Relaxed crystal structures

Cu2RuO4 (P-3m1), relaxed in r2SCAN:
{"group": "P-3m1", "cell": {"a": 3.288, "c": 7.789}, "sites": [["Cu", "2d", "1/3", "2/3", 0.3591], ["Ru", "1a", 0, 0, 0], ["O", "2d", "1/3", "2/3", 0.1068], ["O", "2d", "1/3", "2/3", 0.6172]]}

Cu2RuO4 (Imma), relaxed in r2SCAN:
{"group": "Imma", "cell": {"a": 5.829, "b": 5.637, "c": 9.23}, "sites": [["Cu", "4a", 0, 0, 0], ["Ru", "4d", 0.25, 0.25, 0.75], ["Cu", "4e", 0, 0.25, 0.4068], ["O", "8h", 0, -0.0132, 0.2674], ["O", "8i", 0.2219, 0.25, -0.0347]]}

Cu2RuO4 (P-1), relaxed in r2SCAN:
{"group": "P-1", "cell": {"a": 5.161, "b": 3.16, "c": 5, "alpha": 82.35, "beta": 81.54, "gamma": 76.72}, "sites": [["Ru", "1a", 0, 0, 0], ["Cu", "1g", 0, 0.5, 0.5], ["Cu", "1h", 0.5, -0.5, 0.5], ["O", "2i", 0.2241, -0.1372, 0.2963], ["O", "2i", -0.2016, 0.5314, 0.1897]]}

Cu2RuO4 (P-1), relaxed in r2SCAN:
{"group": "P-1", "cell": {"a": 4.703, "b": 3.178, "c": 52.586, "alpha": 91.15, "beta": 90.55, "gamma": 90.19}, "sites": [["Ru", "1a", 0, 0, 0], ["Ru", "2i", 0.5043, 0.5136, 0.0406], ["Ru", "2i", 0.0085, 0.0273, 0.0812], ["Ru", "2i", 0.5133, 0.5409, 0.1218], ["Ru", "2i", 0.0175, 0.0542, 0.1624], ["Ru", "2i", 0.5233, 0.5839, 0.2027], ["Cu", "2i", 0.5713, 0.3661, 0.2522], ["Cu", "2i", 0.0544, 0.9142, 0.2476], ["Cu", "2i", 0.0311, 0.4424, 0.2992], ["Cu", "2i", 0.5261, 0.9349, 0.3002], ["Cu", "2i", 1.014, -0.0504, 0.3497], ["Cu", "2i", 0.5147, 0.4483, 0.3498], ["Cu", "2i", 0.5058, -0.031, 0.3998], ["Cu", "2i", 1.0059, 0.4691, 0.3998], ["Cu", "2i", 1.0018, -0.017, 0.4499], ["Cu", "2i", 0.5018, 0.483, 0.4499], ["Cu", "1f", 0.5, 0, 0.5], ["Cu", "1g", 0, 0.5, 0.5], ["O", "2i", -0.3127, 0.0085, 0.024], ["O", "2i", 0.1864, 0.506, 0.0166], ["O", "2i", 0.8218, 0.5212, 0.0646], ["O", "2i", 0.321, 0.0187, 0.0573], ["O", "2i", -0.3036, 0.0357, 0.1052], ["O", "2i", 0.1955, 0.5333, 0.0979], ["O", "2i", 0.833, 0.5484, 0.1457], ["O", "2i", 0.331, 0.046, 0.1386], ["O", "2i", -0.3006, 0.0654, 0.1858], ["O", "2i", 0.2018, 0.5605, 0.1795], ["O", "2i", 0.8289, 0.5396, 0.2272], ["O", "2i", 0.3588, 0.0687, 0.2232], ["O", "2i", 0.7915, -0.2727, 0.2751], ["O", "2i", 0.2838, 1.1784, 0.2745], ["O", "2i", 0.2691, 0.1782, 0.3247], ["O", "2i", 0.7709, 0.6703, 0.3247], ["O", "2i", 0.2587, 0.2216, 0.3748], ["O", "2i", 0.7593, 0.7233, 0.3748], ["O", "2i", 0.753, -0.2832, 0.4248], ["O", "2i", 0.253, 0.217, 0.4248], ["O", "2i", 0.2508, 0.2485, 0.475], ["O", "2i", 0.7508, 0.7485, 0.475]]}

Cu2RuO4 (P2/m), relaxed in r2SCAN:
{"group": "P2/m", "cell": {"a": 6.168, "b": 3.052, "c": 8.111, "beta": 88.45}, "sites": [["Ru", "1a", 0, 0, 0], ["Ru", "1e", 0.5, 0.5, 0], ["Cu", "2n", 0.1332, 0.5, 0.3522], ["Cu", "2m", 0.6253, 0, 0.3429], ["O", "2m", 0.3084, 0, -0.0317], ["O", "2n", 0.0246, 0.5, 0.1466], ["O", "2n", 0.4494, 0.5, 0.2499], ["O", "2n", -0.2028, 0.5, 0.426]]}

Cu2RuO4 (P2/m), relaxed in r2SCAN:
{"group": "P2/m", "cell": {"a": 6.282, "b": 3.022, "c": 39.575, "beta": 91.6}, "sites": [["Ru", "1a", 0, 0, 0], ["Ru", "1e", 0.5, 0.5, 0], ["Ru", "2n", 0.0096, 0.5, 0.0804], ["Ru", "2m", 0.5108, 0, 0.0823], ["Ru", "2m", 0.0119, 0, 0.1611], ["Ru", "2n", 0.5081, 0.5, 0.1645], ["O", "2m", 0.3028, 0, -0.0006], ["O", "2n", 0.0088, 0.5, 0.032], ["O", "2n", 0.5017, 0.5, 0.0496], ["O", "2m", 0.812, 0, 0.08], ["O", "2m", 0.2081, 0, 0.0823], ["O", "2n", 0.5222, 0.5, 0.1152], ["O", "2n", -0.0019, 0.5, 0.1291], ["O", "2m", 0.3143, 0, 0.16], ["O", "2m", 0.7093, 0, 0.1675], ["O", "2n", 0.0413, 0.5, 0.1918], ["O", "2n", 0.4803, 0.5, 0.2161], ["Cu", "2n", 0.1629, 0.5, 0.2345], ["Cu", "2m", 0.6679, 0, 0.2327], ["O", "2n", 0.8533, 0.5, 0.2479], ["O", "2n", 0.2239, 0.5, 0.2818], ["Cu", "2n", 0.9158, 0.5, 0.2945], ["Cu", "2m", 0.4174, 0, 0.2937], ["O", "2n", 0.6103, 0.5, 0.3055], ["O", "2n", 0.9606, 0.5, 0.3423], ["Cu", "2n", 0.6549, 0.5, 0.3533], ["Cu", "2m", 0.1555, 0, 0.3531], ["O", "2n", 0.3505, 0.5, 0.3638], ["O", "2n", 0.6972, 0.5, 0.4014], ["Cu", "2n", 0.3923, 0.5, 0.412], ["Cu", "2m", 0.8926, 0, 0.412], ["O", "2n", 0.088, 0.5, 0.4227], ["O", "2n", 0.4339, 0.5, 0.4601], ["Cu", "2n", 0.1289, 0.5, 0.4708], ["Cu", "2m", 0.6296, 0, 0.4705], ["O", "2n", 0.8253, 0.5, 0.4812]]}

Cu2RuO4 (Imm2), relaxed in r2SCAN:
{"group": "Imm2", "cell": {"a": 5.578, "b": 5.71, "c": 9.306}, "sites": [["Ru", "4c", 0.2259, 0, 0.75], ["Cu", "4d", 0, 0.2522, 0.006], ["Cu", "2a", 0, 0, 0.3929], ["Cu", "2b", 0, 0.5, 0.5896], ["O", "4d", 0, 0.2757, 0.2626], ["O", "4d", 0, 0.2634, 0.7425], ["O", "4c", 0.2199, 0, 0.9659], ["O", "4c", 0.2656, 0, 0.5353]]}

Cu2RuO4 (P41), relaxed in r2SCAN:
{"group": "P4_1", "cell": {"a": 5.993, "c": 8.374}, "sites": [["Cu", "4a", -0.0102, 0.2452, 0], ["Ru", "4a", 0.4922, 0.247, 0.0016], ["Cu", "4a", 0.2366, 0.2452, 0.3767], ["O", "4a", -0.0139, 0.7114, 0.2631], ["O", "4a", 0.0395, 0.7593, 0.7444], ["O", "4a", 0.4957, 0.2775, 0.2337], ["O", "4a", 0.4736, 0.2494, 0.7617]]}

Cu2RuO4 (P-1), relaxed in r2SCAN:
{"group": "P-1", "cell": {"a": 2.909, "b": 7.816, "c": 13.547, "alpha": 101.2, "beta": 93.06, "gamma": 100.23}, "sites": [["Cu", "2i", 0.0228, 0.4952, 0.1072], ["Cu", "2i", 0.0533, 0.4622, 0.384], ["Cu", "2i", 0.3157, 0.1578, 0.9525], ["Cu", "2i", 0.4708, 0.1748, 0.4733], ["Ru", "2i", 0.2707, 0.1996, 0.6843], ["Ru", "2i", 0.3746, 0.1543, 0.2164], ["O", "2i", 0.0554, 0.6866, 0.813], ["O", "2i", 0.0952, 0.6701, 0.0214], ["O", "2i", 0.1464, 0.6742, 0.2312], ["O", "2i", 0.1877, 0.9982, 0.749], ["O", "2i", 0.2755, 0.0122, 0.0848], ["O", "2i", 0.3158, 0.9228, 0.4094], ["O", "2i", 0.3607, 0.3698, 0.5892], ["O", "2i", 0.4685, 0.2915, 0.3608]]}
